Relaxed structures from a DFT study of Ru(tmm)(CO) adsorbed on Ru(10-15)

They can include metastable forms and reference structures, such as a clean host or a free molecule. Learned potentials proposed many of the starting structures, and made any amorphous part.

A slab (C5H6ORu81), relaxed in rev-vdW-DF2 with the first 40 atoms held:
93
Lattice="12.5651 0 0 -1.1695 10.7792 0 0 0 22.5" pbc="T T F"
Ru 6.883 0.747 6
Ru 6.591 3.442 6
Ru 6.299 6.136 6
Ru 6.006 8.831 6
Ru 0.308 0.034 6.134
Ru 0.016 2.728 6.134
Ru -0.276 5.423 6.134
Ru -0.569 8.118 6.134
Ru 4.544 1.856 6.804
Ru 4.252 4.551 6.804
Ru 3.96 7.246 6.804
Ru 3.667 9.941 6.804
Ru 10.535 1.143 6.937
Ru 10.242 3.838 6.937
Ru 9.95 6.533 6.937
Ru 9.657 9.227 6.937
Ru 2.498 0.271 7.607
Ru 2.205 2.966 7.607
Ru 1.913 5.661 7.607
Ru 1.621 8.355 7.607
Ru 8.196 2.252 7.741
Ru 7.903 4.947 7.741
Ru 7.611 7.642 7.741
Ru 7.318 10.337 7.741
Ru 0.159 1.381 8.411
Ru -0.134 4.075 8.411
Ru -0.426 6.77 8.411
Ru -0.718 9.465 8.411
Ru 6.149 0.667 8.544
Ru 5.857 3.362 8.544
Ru 5.564 6.057 8.544
Ru 5.272 8.752 8.544
Ru 10.385 2.49 9.214
Ru 10.092 5.185 9.214
Ru 9.8 7.88 9.214
Ru 9.508 10.574 9.214
Ru 3.81 1.777 9.348
Ru 3.518 4.471 9.348
Ru 3.225 7.166 9.348
Ru 2.933 9.861 9.348
Ru 8.34 0.902 10.006
Ru 8.043 3.6 9.991
Ru 7.755 6.297 10.007
Ru 7.471 8.99 10.008
Ru 1.771 0.19 10.114
Ru 1.471 2.887 10.123
Ru 1.179 5.579 10.121
Ru 0.895 8.277 10.114
Ru 6.004 2.018 10.798
Ru 5.71 4.707 10.797
Ru 5.416 7.411 10.802
Ru 5.126 10.095 10.802
Ru 11.97 1.301 10.95
Ru 11.68 3.995 10.92
Ru 11.387 6.687 10.948
Ru 11.089 9.383 10.944
Ru 3.628 3.122 11.636
Ru 3.049 8.511 11.644
Ru 3.931 0.43 11.652
Ru 9.641 2.349 11.731
Ru 9.337 5.162 11.732
Ru 3.34 5.811 11.656
Ru 9.039 7.798 11.739
Ru 8.745 10.491 11.738
Ru 1.608 1.509 12.318
Ru 1.297 4.229 12.312
Ru 1.023 6.952 12.315
Ru 0.694 9.618 12.317
Ru 7.539 0.793 12.48
Ru 6.949 6.234 12.478
Ru 6.676 8.905 12.474
Ru 7.262 3.515 12.593
Ru 11.852 2.643 13.135
Ru 11.558 5.352 13.136
Ru 11.319 8.058 13.092
Ru 11.027 10.725 13.092
Ru 5.276 1.911 13.24
Ru 4.976 4.657 13.238
Ru 4.718 7.335 13.233
Ru 4.428 10.016 13.233
Ru 9.521 3.758 13.832
C 7.663 3.542 14.611
C -0.155 2.803 15.21
C -0.43 5.311 15.211
H 0.925 2.958 15.302
H 0.659 5.393 15.303
C 11.583 3.982 15.422
O 7.083 3.464 15.646
H 12.063 1.9 15.73
H 11.603 6.117 15.733
C 10.213 3.831 15.842
H 9.943 2.879 16.314
H 9.743 4.703 16.314

A slab (C5H6ORu81), relaxed in rev-vdW-DF2 with the first 40 atoms held:
93
Lattice="12.5651 0 0 -1.1695 10.7792 0 0 0 22.5" pbc="T T F"
Ru 6.883 0.747 6
Ru 6.591 3.442 6
Ru 6.299 6.136 6
Ru 6.006 8.831 6
Ru 0.308 0.034 6.134
Ru 0.016 2.728 6.134
Ru -0.276 5.423 6.134
Ru -0.569 8.118 6.134
Ru 4.544 1.856 6.804
Ru 4.252 4.551 6.804
Ru 3.96 7.246 6.804
Ru 3.667 9.941 6.804
Ru 10.535 1.143 6.937
Ru 10.242 3.838 6.937
Ru 9.95 6.533 6.937
Ru 9.657 9.227 6.937
Ru 2.498 0.271 7.607
Ru 2.205 2.966 7.607
Ru 1.913 5.661 7.607
Ru 1.621 8.355 7.607
Ru 8.196 2.252 7.741
Ru 7.903 4.947 7.741
Ru 7.611 7.642 7.741
Ru 7.318 10.337 7.741
Ru 0.159 1.381 8.411
Ru -0.134 4.075 8.411
Ru -0.426 6.77 8.411
Ru -0.718 9.465 8.411
Ru 6.149 0.667 8.544
Ru 5.857 3.362 8.544
Ru 5.564 6.057 8.544
Ru 5.272 8.752 8.544
Ru 10.385 2.49 9.214
Ru 10.092 5.185 9.214
Ru 9.8 7.88 9.214
Ru 9.508 10.574 9.214
Ru 3.81 1.777 9.348
Ru 3.518 4.471 9.348
Ru 3.225 7.166 9.348
Ru 2.933 9.861 9.348
Ru 8.345 0.906 10.007
Ru 8.055 3.598 10.006
Ru 7.749 6.289 10.003
Ru 7.458 8.987 9.988
Ru 1.761 0.189 10.117
Ru 1.479 2.893 10.115
Ru 1.186 5.576 10.117
Ru 0.89 8.28 10.13
Ru 5.998 2.02 10.803
Ru 5.712 4.703 10.8
Ru 5.416 7.407 10.8
Ru 5.128 10.094 10.802
Ru 11.98 1.313 10.945
Ru 11.67 3.998 10.943
Ru 11.386 6.691 10.948
Ru 11.097 9.381 10.943
Ru 3.633 3.123 11.644
Ru 3.348 5.824 11.648
Ru 3.049 8.509 11.635
Ru 3.929 0.419 11.655
Ru 9.635 2.404 11.723
Ru 9.333 5.099 11.732
Ru 9.053 7.721 11.723
Ru 8.751 10.539 11.721
Ru 1.625 1.579 12.302
Ru 1.269 4.228 12.335
Ru 1.012 6.907 12.33
Ru 0.704 9.6 12.331
Ru 7.534 0.844 12.478
Ru 7.261 3.513 12.472
Ru 6.954 6.18 12.476
Ru 6.684 8.901 12.6
Ru 11.932 2.606 13.15
Ru 11.612 5.381 13.096
Ru 11.252 8.023 13.106
Ru 5.309 1.944 13.233
Ru 5.015 4.626 13.231
Ru 4.694 7.299 13.244
Ru 4.397 10.046 13.235
Ru 11.044 10.761 13.157
Ru 8.968 9.254 13.809
C 7.127 8.887 14.607
C 11.43 1.719 15.064
H 1.336 0.639 15.249
C -0.623 10.665 15.173
C 11.747 0.298 15.322
H 10.387 1.993 15.276
H -0.339 9.673 15.533
H 12.151 2.408 15.555
O 6.609 8.713 15.66
C 9.547 10.111 15.698
H 8.644 10.548 16.14
H 9.917 9.255 16.284

A slab (C5H6ORu81), relaxed in rev-vdW-DF2 with the first 40 atoms held:
93
Lattice="12.5651 0 0 -1.1695 10.7792 0 0 0 22.5" pbc="T T F"
Ru 6.883 0.747 6
Ru 6.591 3.442 6
Ru 6.299 6.136 6
Ru 6.006 8.831 6
Ru 0.308 0.034 6.134
Ru 0.016 2.728 6.134
Ru -0.276 5.423 6.134
Ru -0.569 8.118 6.134
Ru 4.544 1.856 6.804
Ru 4.252 4.551 6.804
Ru 3.96 7.246 6.804
Ru 3.667 9.941 6.804
Ru 10.535 1.143 6.937
Ru 10.242 3.838 6.937
Ru 9.95 6.533 6.937
Ru 9.657 9.227 6.937
Ru 2.498 0.271 7.607
Ru 2.205 2.966 7.607
Ru 1.913 5.661 7.607
Ru 1.621 8.355 7.607
Ru 8.196 2.252 7.741
Ru 7.903 4.947 7.741
Ru 7.611 7.642 7.741
Ru 7.318 10.337 7.741
Ru 0.159 1.381 8.411
Ru -0.134 4.075 8.411
Ru -0.426 6.77 8.411
Ru -0.718 9.465 8.411
Ru 6.149 0.667 8.544
Ru 5.857 3.362 8.544
Ru 5.564 6.057 8.544
Ru 5.272 8.752 8.544
Ru 10.385 2.49 9.214
Ru 10.092 5.185 9.214
Ru 9.8 7.88 9.214
Ru 9.508 10.574 9.214
Ru 3.81 1.777 9.348
Ru 3.518 4.471 9.348
Ru 3.225 7.166 9.348
Ru 2.933 9.861 9.348
Ru 8.333 0.904 10.046
Ru 8.052 3.604 10.018
Ru 7.766 6.296 10.006
Ru 7.468 8.987 10.018
Ru 1.763 0.188 10.119
Ru 1.471 2.89 10.117
Ru 1.187 5.584 10.116
Ru 0.89 8.273 10.114
Ru 6.006 2.01 10.786
Ru 5.707 4.712 10.793
Ru 5.414 7.403 10.795
Ru 5.13 10.105 10.785
Ru 11.983 1.3 10.938
Ru 11.684 3.994 10.93
Ru 11.385 6.688 10.941
Ru 11.098 9.384 10.932
Ru 3.917 0.426 11.613
Ru 3.626 3.118 11.637
Ru 3.345 5.818 11.647
Ru 3.044 8.507 11.633
Ru 9.639 2.482 11.743
Ru 9.33 5.097 11.741
Ru 9.037 7.801 11.741
Ru 8.777 10.424 11.742
Ru 1.589 1.537 12.323
Ru 1.307 4.249 12.33
Ru 0.98 6.921 12.332
Ru 0.727 9.602 12.329
Ru 7.245 3.548 12.471
Ru 6.974 6.211 12.472
Ru 6.666 8.87 12.472
Ru 7.517 0.816 12.64
Ru 11.901 2.631 13.132
Ru 11.609 5.342 13.084
Ru 11.315 8.051 13.084
Ru 11.021 10.761 13.134
Ru 5.01 4.659 13.219
Ru 4.726 7.302 13.221
Ru 5.212 1.976 13.259
Ru 4.341 9.967 13.258
Ru 9.853 1.069 13.789
C 11.546 1.251 14.845
C 7.973 0.86 14.938
C 6.528 0.711 15.153
C 5.721 1.899 15.318
C 4.814 10.161 15.315
H 8.327 1.823 15.369
H 7.347 10.768 15.365
H 6.254 2.795 15.654
H 5.52 9.396 15.658
H 4.752 1.749 15.815
H 3.833 10.108 15.811
O 12.021 1.301 15.938

A slab (C5H6ORu81), relaxed in rev-vdW-DF2 with the first 40 atoms held:
93
Lattice="12.5651 0 0 -1.1695 10.7792 0 0 0 22.5" pbc="T T F"
Ru 6.883 0.747 6
Ru 6.591 3.442 6
Ru 6.299 6.136 6
Ru 6.006 8.831 6
Ru 0.308 0.034 6.134
Ru 0.016 2.728 6.134
Ru -0.276 5.423 6.134
Ru -0.569 8.118 6.134
Ru 4.544 1.856 6.804
Ru 4.252 4.551 6.804
Ru 3.96 7.246 6.804
Ru 3.667 9.941 6.804
Ru 10.535 1.143 6.937
Ru 10.242 3.838 6.937
Ru 9.95 6.533 6.937
Ru 9.657 9.227 6.937
Ru 2.498 0.271 7.607
Ru 2.205 2.966 7.607
Ru 1.913 5.661 7.607
Ru 1.621 8.355 7.607
Ru 8.196 2.252 7.741
Ru 7.903 4.947 7.741
Ru 7.611 7.642 7.741
Ru 7.318 10.337 7.741
Ru 0.159 1.381 8.411
Ru -0.134 4.075 8.411
Ru -0.426 6.77 8.411
Ru -0.718 9.465 8.411
Ru 6.149 0.667 8.544
Ru 5.857 3.362 8.544
Ru 5.564 6.057 8.544
Ru 5.272 8.752 8.544
Ru 10.385 2.49 9.214
Ru 10.092 5.185 9.214
Ru 9.8 7.88 9.214
Ru 9.508 10.574 9.214
Ru 3.81 1.777 9.348
Ru 3.518 4.471 9.348
Ru 3.225 7.166 9.348
Ru 2.933 9.861 9.348
Ru 8.351 0.908 10.006
Ru 8.055 3.599 10.011
Ru 7.765 6.296 10.017
Ru 7.467 8.989 10.023
Ru 1.766 0.193 10.121
Ru 1.476 2.889 10.128
Ru 1.181 5.577 10.123
Ru 0.873 8.279 10.114
Ru 6.006 2.014 10.793
Ru 5.713 4.715 10.796
Ru 5.41 7.397 10.783
Ru 5.122 10.101 10.799
Ru 11.963 1.3 10.946
Ru 11.671 3.993 10.947
Ru 11.388 6.672 10.938
Ru 11.087 9.396 10.924
Ru 3.916 0.425 11.645
Ru 3.636 3.117 11.645
Ru 3.347 5.803 11.629
Ru 3.084 8.509 11.599
Ru 9.624 2.406 11.745
Ru 9.333 5.103 11.733
Ru 9.026 7.795 11.728
Ru 8.735 10.489 11.743
Ru 1.566 1.525 12.332
Ru 1.272 4.24 12.331
Ru 1.015 6.917 12.349
Ru 0.689 9.655 12.351
Ru 7.579 0.84 12.466
Ru 7.246 3.517 12.478
Ru 6.966 6.207 12.48
Ru 6.663 8.912 12.487
Ru 11.901 2.656 13.083
Ru 11.614 5.361 13.123
Ru 11.028 10.73 13.121
Ru 5.325 1.921 13.222
Ru 5.036 4.629 13.231
Ru 11.292 8.042 13.154
Ru 4.661 7.338 13.306
Ru 4.383 10.005 13.255
Ru 2.386 8.464 14.047
C 3.26 6.888 14.846
C 11.304 6.814 15.036
C 11.067 9.262 15.029
C -0.62 8.112 15.215
H -0.625 5.944 15.316
H -1.047 10.241 15.307
H 10.261 6.714 15.355
H 10.028 9.151 15.36
C 0.817 8.223 15.523
O 3.196 5.981 15.608
H 1.066 9.209 15.97
H 1.135 7.403 16.178
